Relaxed surfaces of K2GaInS4 (C2/c)

Miller indices refer to the conventional cell with roughly a = 10.8 Å, b = 10.8 Å, c = 15.0 Å, beta = 100.4°. A slab's termination, or an adsorbate's site, needn't be the most stable one. Unless it was free, the lattice is the bulk crystal's, which may come from another functional.

A (001) slab (4 Ga, 4 In, 8 K and 16 S atoms), relaxed in r2SCAN:
32
Lattice="7.6255 0 0 0.0462 7.6254 0 0 0 28.4816" pbc="T T F"
S 2.534 3.27 7.823
S 6.528 3.34 7.755
K 6.435 0.084 8.724
K 2.622 0.103 8.768
Ga 0.692 3.548 9.134
In 4.555 3.581 9.193
S 0.817 5.552 10.262
S 4.46 5.697 10.483
S 0.728 1.79 10.644
S 4.553 1.693 10.844
In 6.521 5.58 11.828
Ga 6.512 1.806 11.993
K 2.594 3.692 12.545
K 2.518 7.486 12.576
S 6.754 7.558 13.304
S 6.586 3.641 13.358
S 2.746 5.635 15.123
S 2.578 1.718 15.177
K 6.814 1.79 15.905
K 6.738 5.584 15.936
Ga 2.82 7.469 16.489
In 2.811 3.696 16.654
S 4.778 7.582 17.638
S 0.978 7.485 17.838
S 4.871 3.578 17.999
S 0.89 3.724 18.219
Ga 1.014 5.727 19.347
In 4.777 5.695 19.289
K 6.663 1.547 19.714
K 2.851 1.566 19.757
S 2.803 5.936 20.727
S 6.798 6.006 20.659
